Relaxed structures: F-43m ZnS(110) on Cmc21 SrBi2Ta2O9(100)

3 cells of ZnS(110) on 2 of SrBi2Ta2O9(100), with [001] along [001]; the film is strained by +2.8% and −2.9% in the plane and −0.5% along its normal. The learned potential PET-MAD placed the film on the substrate, for up to three pairs of terminations. DFT then relaxed up to 6 Å on each side of the interface, with the rest of the substrate held and the rest of the film rigid, and the same atoms of each slab alone.

The interface (16 Bi, 72 O, 30 S, 8 Sr, 16 Ta and 30 Zn atoms), relaxed in r2SCAN+rVV10:
172
Lattice="5.518 0 0 0 11.0662 0 0 0 57.6" pbc="T T F"
O 1.393 0.342 6.84
O 4.155 5.213 6.84
O 1.393 5.875 6.84
O 4.155 10.746 6.84
Bi 5.297 0.95 7.95
Bi 2.537 4.596 7.938
Bi 5.297 6.483 7.95
Bi 2.537 10.129 7.938
O 2.872 0.779 9.251
O 0.115 4.758 9.251
O 2.872 6.312 9.251
O 0.115 10.291 9.251
O 4.294 2.709 10.99
O 1.533 2.82 10.996
O 4.294 8.242 10.99
O 1.533 8.353 10.996
Ta 2.834 1.353 11.052
Ta 0.074 4.178 11.051
Ta 2.834 6.886 11.052
Ta 0.074 9.712 11.051
O 1.445 0.042 11.51
O 4.205 5.49 11.511
O 1.445 5.575 11.51
O 4.205 11.023 11.511
Sr 0.034 1.392 13.128
O 2.891 1.611 13.128
O 0.132 3.922 13.128
Sr 2.792 4.141 13.128
Sr 0.034 6.925 13.128
O 2.891 7.144 13.128
O 0.132 9.455 13.128
Sr 2.792 9.674 13.128
O 1.41 0.084 14.841
O 4.169 5.449 14.841
O 1.41 5.617 14.841
O 4.169 10.982 14.841
Ta 2.833 1.373 15.229
O 4.364 2.648 15.229
O 1.605 2.885 15.229
Ta 0.073 4.16 15.229
Ta 2.833 6.906 15.229
O 4.364 8.182 15.229
O 1.605 8.418 15.229
Ta 0.073 9.693 15.229
O 2.911 1.032 17.078
O 0.152 4.501 17.078
O 2.911 6.566 17.078
O 0.152 10.034 17.078
Bi 5.305 1.216 18.072
Bi 2.546 4.317 18.072
Bi 5.305 6.749 18.072
Bi 2.546 9.85 18.072
O 1.296 0.055 19.349
O 4.055 2.712 19.284
O 1.296 2.821 19.284
O 4.055 5.478 19.349
O 1.296 5.588 19.349
O 4.055 8.245 19.284
O 1.296 8.354 19.284
O 4.055 11.012 19.349
Bi 2.546 1.55 20.561
Bi 5.305 3.983 20.561
Bi 2.546 7.083 20.561
Bi 5.305 9.516 20.561
O 0.152 1.734 21.555
O 2.911 3.799 21.555
O 0.152 7.267 21.555
O 2.911 9.332 21.555
O 1.605 0.118 23.404
Ta 0.073 1.393 23.403
Ta 2.833 4.14 23.403
O 4.364 5.415 23.404
O 1.605 5.651 23.404
Ta 0.073 6.926 23.403
Ta 2.833 9.673 23.403
O 4.364 10.948 23.404
O 4.169 2.682 23.792
O 1.41 2.851 23.792
O 4.169 8.215 23.792
O 1.41 8.384 23.792
O 0.132 1.156 25.505
Sr 2.792 1.375 25.505
Sr 0.034 4.158 25.505
O 2.891 4.378 25.505
O 0.132 6.689 25.505
Sr 2.792 6.908 25.505
Sr 0.034 9.691 25.505
O 2.891 9.911 25.505
O 1.434 2.802 27.112
O 1.457 8.353 27.145
O 4.2 8.251 27.177
O 4.176 2.725 27.314
Ta 2.808 4.127 27.55
O 1.548 5.632 27.485
Ta 0.077 6.944 27.534
O 1.56 0.044 27.611
O 4.274 5.5 27.645
Ta 2.844 9.684 27.616
Ta 0.104 1.407 27.693
O 4.3 11.003 27.671
O 2.444 3.913 29.393
O 0.306 7.324 29.39
O 2.861 9.049 29.449
O 0.371 1.794 29.457
Bi 2.637 6.963 29.953
Bi 2.505 2.134 30.527
Bi 5.491 8.597 31.282
O 4.001 3.31 31.479
Bi 0.078 4.543 31.53
O 4.172 6.992 31.473
O 1.62 7.372 31.852
O 1.49 3.009 32.167
Zn 3.056 7.002 33.328
Zn 3.07 3.138 33.486
S 4.508 1.298 33.551
S 4.433 5.069 33.812
S 4.484 8.771 33.821
Zn 3.364 10.67 34.294
S 1.794 6.853 35.429
Zn 0.246 1.431 35.471
S 1.74 3.184 35.494
Zn 0.372 5.033 35.615
Zn 0.381 8.626 35.654
S 1.622 10.582 35.664
S 4.483 1.355 37.44
Zn 3.05 3.178 37.41
Zn 3.062 6.853 37.401
S 4.479 5.022 37.458
S 4.463 8.705 37.469
Zn 3.092 10.583 37.489
Zn 0.318 1.337 39.333
S 1.72 3.182 39.333
Zn 0.318 5.026 39.333
S 1.72 6.871 39.333
Zn 0.318 8.715 39.333
S 1.72 10.559 39.333
S 4.479 1.337 41.222
Zn 3.077 3.182 41.223
S 4.479 5.026 41.222
Zn 3.077 6.87 41.223
S 4.479 8.715 41.222
Zn 3.077 10.559 41.223
Zn 0.318 1.337 43.113
S 1.72 3.182 43.112
Zn 0.318 5.026 43.113
S 1.72 6.871 43.112
Zn 0.318 8.715 43.113
S 1.72 10.559 43.112
S 4.479 1.337 45.002
Zn 3.077 3.182 45.003
S 4.479 5.026 45.002
Zn 3.077 6.87 45.003
S 4.479 8.715 45.002
Zn 3.077 10.559 45.003
Zn 0.326 1.344 46.862
S 1.736 3.188 46.91
Zn 0.326 5.033 46.862
S 1.736 6.877 46.91
Zn 0.326 8.721 46.862
S 1.736 10.566 46.91
S 4.473 1.349 48.755
S 4.473 5.037 48.755
S 4.473 8.726 48.755
Zn 3.066 3.193 48.867
Zn 3.066 6.882 48.867
Zn 3.066 10.57 48.867
Zn 0.693 1.351 50.204
Zn 0.693 5.039 50.204
Zn 0.693 8.728 50.204
S 1.803 3.194 50.79
S 1.803 6.883 50.79
S 1.803 10.571 50.79

The strained slab of F-43m ZnS(110) alone (30 S and 30 Zn atoms), relaxed in r2SCAN+rVV10:
60
Lattice="5.518 0 0 0 11.0662 0 0 0 30.72" pbc="T T F"
S 4.574 1.336 6.736
S 4.574 5.024 6.736
S 4.575 8.713 6.736
Zn 3.466 3.181 7.323
Zn 3.467 6.87 7.323
Zn 3.466 10.559 7.323
Zn 0.32 1.333 8.66
Zn 0.32 5.022 8.66
Zn 0.32 8.71 8.661
S 1.727 3.177 8.774
S 1.728 6.866 8.774
S 1.726 10.555 8.774
S 4.508 1.329 10.62
S 4.508 5.017 10.619
S 4.509 8.706 10.62
Zn 3.099 3.172 10.666
Zn 3.099 6.862 10.665
Zn 3.099 10.55 10.665
Zn 0.327 1.322 12.527
S 1.729 3.166 12.526
Zn 0.327 5.011 12.527
S 1.729 6.855 12.526
Zn 0.327 8.699 12.527
S 1.729 10.544 12.526
S 4.488 1.322 14.416
Zn 3.086 3.166 14.416
S 4.488 5.011 14.416
Zn 3.086 6.855 14.416
S 4.488 8.7 14.416
Zn 3.086 10.544 14.416
Zn 0.327 1.322 16.306
S 1.729 3.166 16.306
Zn 0.327 5.011 16.306
S 1.729 6.855 16.306
Zn 0.327 8.699 16.306
S 1.729 10.544 16.306
S 4.488 1.322 18.196
Zn 3.086 3.166 18.196
S 4.488 5.011 18.196
Zn 3.086 6.855 18.196
S 4.488 8.7 18.196
Zn 3.086 10.544 18.196
Zn 0.335 1.328 20.055
S 1.744 3.173 20.104
Zn 0.335 5.017 20.055
S 1.744 6.862 20.104
Zn 0.335 8.706 20.055
S 1.744 10.55 20.104
S 4.482 1.333 21.949
S 4.482 5.022 21.949
S 4.482 8.711 21.949
Zn 3.075 3.178 22.061
Zn 3.075 6.866 22.061
Zn 3.075 10.555 22.061
Zn 0.702 1.335 23.397
Zn 0.702 5.024 23.397
Zn 0.702 8.713 23.397
S 1.812 3.178 23.984
S 1.812 6.867 23.984
S 1.812 10.556 23.984
